Relaxed structures from a DFT study of amorphous Rh80O20; melt-quenched

They can include metastable forms, forms that only their symmetry keeps from distorting, and reference structures, such as a clean host or a free molecule. Many lattices were held, and may come from another functional. Learned potentials proposed many of the starting structures, and made any amorphous part.

A cell of the glass (28 O and 112 Rh atoms), relaxed in PBEsol with its volume free:
140
Lattice="12.209 0 0 0 12.209 0 0 0 12.209" pbc="T T T"
Rh 3.878 2.668 0.132
Rh 1.019 5.076 0.143
Rh 7.183 5.559 0.173
O 9.04 8.136 0.601
Rh 5.529 11.565 0.62
Rh 6.251 9.083 0.679
Rh 8.988 1.166 0.75
Rh 11.741 7.025 0.776
Rh 2.957 10.665 1.04
Rh 8.163 10.916 1.029
Rh 11.7 1.522 1.121
Rh 8.742 3.751 1.155
Rh 5.192 6.81 1.234
Rh 9.386 6.256 1.277
Rh 3.226 4.994 1.446
Rh 2.211 0.897 1.53
Rh 11.198 4.298 1.493
Rh 5.949 1.521 1.644
Rh 2.642 7.443 1.564
Rh 10.43 9.302 1.56
Rh 5.551 4.115 1.656
Rh 1.364 3.265 1.874
Rh 0.408 11.244 2.023
Rh 7.91 8.132 2.318
Rh 0.611 8.692 2.402
Rh 10.299 11.982 2.548
Rh 4.4 8.905 2.645
Rh 0.824 5.952 2.689
Rh 3.824 2.482 2.763
Rh 6.388 10.48 2.883
Rh 4.164 12.022 2.885
Rh 6.948 5.807 2.975
Rh 7.848 0.414 3.065
Rh 10.018 2.31 3.09
Rh 7.429 3.047 3.137
Rh 10.837 7.26 3.326
Rh 9.629 4.834 3.433
Rh 2.274 10.325 3.485
Rh 8.795 10.169 3.614
Rh 4.386 6.463 3.727
Rh 12.099 3.827 3.905
Rh 2.61 4.453 3.879
Rh 1.663 1.885 3.991
Rh 11.249 9.907 4.065
O 10.925 0.634 4.241
Rh 2.197 7.785 4.174
Rh 5.325 4.132 4.305
Rh 5.582 1.518 4.386
Rh 6.363 8.278 4.459
Rh 8.59 6.874 4.611
Rh 0.504 11.955 4.598
O 4.288 0.004 4.924
O 7.047 0.273 4.915
Rh 4.624 10.234 4.855
Rh 7.815 4.443 5.229
Rh 0.988 5.746 5.258
Rh 8.241 1.797 5.398
Rh 12.055 8.045 5.52
Rh 3.589 2.762 5.611
Rh 10.274 3.261 5.585
Rh 10.717 5.806 5.625
Rh 7.151 10.625 5.6
Rh 9.831 11.946 5.592
Rh 5.962 6.133 5.831
Rh 9.563 8.84 5.759
Rh 2.615 0.393 5.867
Rh 4.144 7.949 5.875
Rh 2.082 9.868 5.877
Rh 0.987 2.999 6.233
Rh 3.44 5.401 6.197
O 7.45 8.798 6.212
O 0.684 0.882 6.332
Rh 6.032 3.037 6.573
Rh 1.858 7.529 6.978
O 8.6 11.183 6.994
Rh 8.69 6.029 7.148
O 11.366 2.787 7.209
O 3.035 10.996 7.201
O 6.033 0.284 7.286
Rh 8.539 3.474 7.458
Rh 5.103 10.762 7.451
Rh 11.294 0.811 7.574
O 6.763 6.493 7.64
O 4.738 8.789 7.606
Rh 0.235 9.489 7.597
Rh 4.446 1.26 7.733
Rh 1.138 5.168 7.656
O 11.191 11.05 7.743
Rh 7.895 0.609 7.885
Rh 3.048 3.486 8.015
Rh 11.36 7.144 7.964
Rh 5.378 4.914 8.097
O 2.621 1.591 8.243
Rh 10.78 4.473 8.185
Rh 6.656 8.413 8.245
Rh 9.704 9.763 8.233
O 7.126 2.389 8.287
O 9.683 0.935 8.7
O 6.565 10.325 8.677
O 9.833 6.076 8.826
Rh 3.237 6.188 8.793
O 8.444 8.471 8.954
Rh 2.217 10.607 8.952
Rh 0.583 3.166 9.241
Rh 1.344 8.001 9.419
Rh 3.868 8.587 9.398
Rh 1.471 0.804 9.533
Rh 7.22 3.88 9.583
Rh 11.869 11.111 9.615
O 5.028 6.081 9.749
O 4.679 0.948 9.873
Rh 4.808 2.972 9.92
Rh 0.35 5.713 10.002
Rh 9.251 11.677 9.984
Rh 11.08 8.692 10.12
O 7.541 5.555 10.449
Rh 2.586 4.242 10.466
O 4.316 10.256 10.518
Rh 6.478 0.756 10.597
Rh 11.333 1.341 10.65
O 1.256 10.346 10.674
Rh 6.306 10.34 10.684
Rh 5.962 7.583 10.777
Rh 9.127 2.849 10.948
Rh 9.406 5.912 10.85
Rh 8.607 8.339 10.893
O 8.353 0.931 11.042
O 11.174 6.833 11.039
Rh 11.287 3.825 11.219
O 8.269 10.383 11.169
Rh 2.585 6.716 11.278
Rh 3.561 0.229 11.365
Rh 4.75 5.081 11.484
Rh 1.339 2.373 11.637
Rh 1.06 11.952 11.815
Rh 6.673 3.001 11.919
Rh 3.914 8.789 11.92
O 11.292 9.571 11.946
Rh 1.262 8.876 12.053
Rh 10.709 11.475 12.2

A cell of the glass (28 O and 112 Rh atoms), relaxed in PBEsol with its volume free:
140
Lattice="12.1914 0 0 0 12.1914 0 0 0 12.1914" pbc="T T T"
O 5.738 1.564 0.097
Rh 0.483 7.56 0.114
Rh 2.226 5.437 0.235
O 6.856 4.23 0.349
O 3.223 9.627 0.28
O 6.153 6.78 0.432
Rh 4.991 3.444 0.466
Rh 11.976 5.033 0.613
Rh 9.079 8.967 0.569
O 4.178 5.242 0.746
Rh 11.114 0.441 0.761
Rh 11.718 9.975 0.793
Rh 9.594 4.345 0.891
O 8.513 12.004 0.872
Rh 8.824 1.867 1.146
Rh 2.001 11.011 1.222
Rh 2.805 7.932 1.315
Rh 4.871 9.512 1.401
Rh 1.213 1.281 1.49
Rh 6.847 11.148 1.57
Rh 8.668 6.513 1.911
Rh 6.309 1.579 2.028
Rh 11.289 2.756 1.952
Rh 3.534 2.104 2.095
Rh 10.83 7.972 2.139
Rh 4.409 11.906 2.073
Rh 9.619 10.914 2.196
Rh 1.544 3.727 2.302
Rh 7.547 4.004 2.283
Rh 1 6.491 2.445
Rh 7.166 8.641 2.448
Rh 6.222 6.26 2.474
Rh 3.505 5.692 2.587
Rh 0.902 9.083 2.737
Rh 0.026 11.538 2.847
Rh 10.801 5.481 2.928
O 9.145 1.571 3.217
Rh 5.125 3.754 3.193
Rh 3.182 10.057 3.327
Rh 4.788 8.114 3.493
O 0.493 4.854 3.568
Rh 7.663 0.066 3.667
Rh 2.362 0.28 3.702
Rh 0.283 1.659 3.988
Rh 9.529 3.403 3.956
Rh 5.717 10.55 3.979
Rh 4.822 1.145 4.208
Rh 9.391 7.592 4.208
Rh 10.864 9.764 4.174
Rh 10.254 0.196 4.287
Rh 8.292 9.882 4.272
Rh 7.182 2.429 4.419
O 2.931 6.113 4.482
Rh 2.76 2.745 4.598
Rh 7.352 5.024 4.648
Rh 12.025 7.527 4.576
Rh 4.92 5.929 4.731
Rh 2.425 8.04 4.671
O 10.282 5.032 4.861
Rh 6.958 7.533 4.947
O 11.232 2.799 4.986
Rh 1.185 10.414 5
Rh 12.126 4.503 5.535
Rh 3.651 11.194 5.565
Rh 5.382 3.5 5.75
O 0.579 6.277 5.892
O 1.75 3.859 5.961
O 7.588 1.321 6.113
Rh 4.684 8.196 6.134
Rh 6.066 12.158 6.127
Rh 1.491 0.53 6.242
Rh 9.225 6.098 6.21
Rh 8.634 11.693 6.195
Rh 6.765 9.683 6.313
Rh 11.282 11.249 6.297
Rh 3.14 5.276 6.441
Rh 9.468 9.204 6.376
Rh 3.897 1.553 6.627
Rh 11.24 1.657 6.553
Rh 12.066 8.866 6.737
Rh 7.842 4.133 7.01
Rh 2.498 9.103 6.99
O 9.785 3.374 7.085
Rh 5.879 5.82 7.061
Rh 7.821 7.615 7.636
Rh 6.444 1.991 7.654
O 2.194 1.767 7.773
Rh 1.076 6.58 7.764
Rh 4.594 10.838 7.771
Rh 11.059 4.816 7.942
Rh 4.346 3.728 7.978
Rh 1.632 3.788 8.019
Rh 10.341 7.465 8.098
O 11.502 0.71 8.261
Rh 3.725 6.969 8.259
Rh 7.136 10.993 8.42
Rh 0.686 11.43 8.388
Rh 9.548 0.467 8.461
Rh 5.67 8.765 8.476
Rh 10.455 10.127 8.569
O 2.2 10.123 8.701
O 7.593 0.706 8.864
Rh 9.144 3.03 8.919
O 4.142 0.14 9.038
Rh 8.693 5.635 9.14
Rh 11.751 2.569 9.172
Rh 0.687 8.89 9.199
Rh 6.567 3.924 9.333
Rh 6.138 6.367 9.539
Rh 2.343 0.837 9.595
O 8.627 10.117 9.558
Rh 4.732 1.935 9.698
Rh 11.751 6.588 9.944
Rh 3.49 4.875 10.001
O 6.563 8.236 10.149
O 3.74 8.064 10.178
Rh 8.619 8.113 10.179
Rh 0.959 4.493 10.328
Rh 2.03 6.997 10.262
Rh 5.303 11.272 10.346
O 0.585 1.277 10.364
O 5 3.678 10.621
Rh 3.029 9.884 10.553
Rh 6.977 1.164 10.678
Rh 10.542 4.381 10.689
Rh 9.782 1.546 10.849
Rh 10.975 8.95 10.829
Rh 0.233 11.447 10.996
O 2.345 11.686 11.088
O 10.473 11.868 11.185
Rh 8.172 3.392 11.27
Rh 8.599 11.111 11.273
Rh 7.674 5.921 11.623
Rh 4.344 6.778 11.609
O 6.668 10.577 11.62
Rh 12.172 2.578 11.779
Rh 10.143 6.732 11.935
Rh 3.93 0.606 11.955
Rh 2.509 2.903 11.969
Rh 6.577 8.636 12.116

A cell of the glass (28 O and 112 Rh atoms), relaxed in PBEsol with its volume free:
140
Lattice="12.2225 0 0 0 12.2225 0 0 0 12.2225" pbc="T T T"
Rh 9.631 7.987 0.007
Rh 8.988 10.6 0.033
O 5.926 6.698 0.211
Rh 2.741 8.027 0.182
Rh 5.272 0.375 0.437
Rh 0.256 2.278 0.397
Rh 5.916 4.341 0.364
Rh 6.38 8.602 0.5
O 11.492 8.16 0.57
Rh 9.855 2.653 0.694
Rh 11.452 10.138 0.775
Rh 0.86 12.058 0.998
O 1.435 6.766 1.064
Rh 7.01 2.221 1.162
Rh 4.385 9.883 1.297
Rh 8.267 4.628 1.442
Rh 6.872 10.919 1.533
Rh 2.045 3.856 1.582
Rh 8.777 0.432 1.714
Rh 4.363 2.498 1.699
Rh 1.856 9.818 1.839
Rh 3.278 12.088 1.877
Rh 11.531 4.264 1.965
Rh 4.18 5.182 2.023
Rh 8.445 8.94 2.029
Rh 9.976 6.456 2.07
Rh 6.407 6.468 2.224
Rh 0.132 7.798 2.285
Rh 11.25 1.215 2.44
Rh 3.992 7.622 2.512
Rh 1.651 1.672 2.63
Rh 10.178 10.925 2.725
Rh 1.961 6.047 2.884
Rh 6.143 0.635 2.986
Rh 8.832 2.602 3.048
Rh 6.339 3.821 3.087
Rh 5.914 9.114 3.196
Rh 10.336 8.451 3.666
Rh 0.178 9.983 3.741
Rh 3.649 10.46 3.763
Rh 9.299 4.935 3.937
Rh 8.068 7.091 3.947
Rh 3.874 1.071 4.031
Rh 3.872 3.63 4.043
Rh 1.107 3.879 4.046
Rh 11.605 5.975 4.003
Rh 2.103 8.306 4.072
O 11.628 0.736 4.36
Rh 8.341 10.216 4.37
O 1.717 11.067 4.519
O 6.748 11.559 4.6
Rh 8.197 0.683 4.707
O 7.459 4.426 4.722
O 7.096 8.726 4.753
O 9.357 2.324 4.945
Rh 1.346 0.705 4.972
Rh 5.92 5.659 5.007
Rh 5.938 2.173 5.136
Rh 2.753 5.522 5.248
Rh 10.67 11.367 5.207
Rh 11.322 2.471 5.304
Rh 0.096 7.957 5.51
Rh 4.178 8.614 5.532
O 1.083 2.604 5.559
O 4.352 6.664 5.711
O 4.211 10.577 5.701
O 3.073 0.991 5.901
O 8.977 7.212 5.868
Rh 10.04 8.97 6.079
Rh 8.303 3.551 6.343
Rh 0.421 5.558 6.283
Rh 10.073 5.67 6.274
Rh 0.806 10.547 6.251
O 11.308 4.122 6.42
Rh 4.502 3.851 6.489
Rh 7.17 7.658 6.514
Rh 5.87 11.49 6.452
Rh 8.547 11.053 6.899
O 1.941 6.517 6.955
Rh 7.454 1.135 7.099
O 5.457 8.427 7.14
Rh 3.102 11.66 7.114
Rh 10.209 0.846 7.155
Rh 2.367 2.381 7.251
Rh 2.246 8.45 7.287
Rh 4.947 1.484 7.429
Rh 6.564 5.212 7.387
Rh 10.999 10.689 7.744
O 9.626 2.715 7.771
Rh 4.543 6.761 7.845
Rh 0.641 0.453 7.981
Rh 11.643 2.923 8.04
Rh 11.685 8.193 8.024
O 3.69 5.001 8.153
Rh 6.724 9.667 8.173
O 2.936 10.07 8.231
O 1.266 3.614 8.346
O 10.145 5.718 8.302
Rh 9.181 8.989 8.4
Rh 6.688 2.974 8.679
Rh 2.014 5.722 8.817
Rh 8.528 4.846 8.937
Rh 1.009 10.261 8.935
Rh 7.301 7.104 8.985
Rh 4.66 10.811 9.031
Rh 4.13 3.301 9.114
Rh 6.327 0.448 9.337
Rh 8.794 1.622 9.306
O 0.493 6.943 9.288
Rh 3.441 0.834 9.502
Rh 8.457 11.195 9.587
Rh 10.856 0.083 9.65
O 4.812 6.687 9.839
Rh 9.758 6.977 9.798
Rh 2.009 8.077 9.905
Rh 1.589 2.564 10.012
Rh 6.024 5.03 10.012
Rh 5.428 8.579 10.208
Rh 10.92 2.498 10.437
Rh 10.816 9.786 10.367
O 9.797 4.116 10.479
Rh 1.047 0.068 10.557
Rh 7.947 8.877 10.657
O 3.549 8.998 10.832
O 2.43 5.335 10.883
Rh 5.585 2.284 11.014
Rh 7.986 3.393 11.12
O 0.309 3.636 11.131
Rh 12.014 7.407 11.05
Rh 6.256 10.825 11.134
Rh 3.471 11.065 11.344
Rh 7.885 0.693 11.501
Rh 1.136 9.928 11.467
Rh 3.428 3.681 11.576
Rh 7.764 6.256 11.576
Rh 4.151 6.088 11.709
Rh 2.802 1.305 12.025
Rh 10.237 5.378 12.001
Rh 10.729 0.277 12.139
Rh 0.722 5.262 12.144
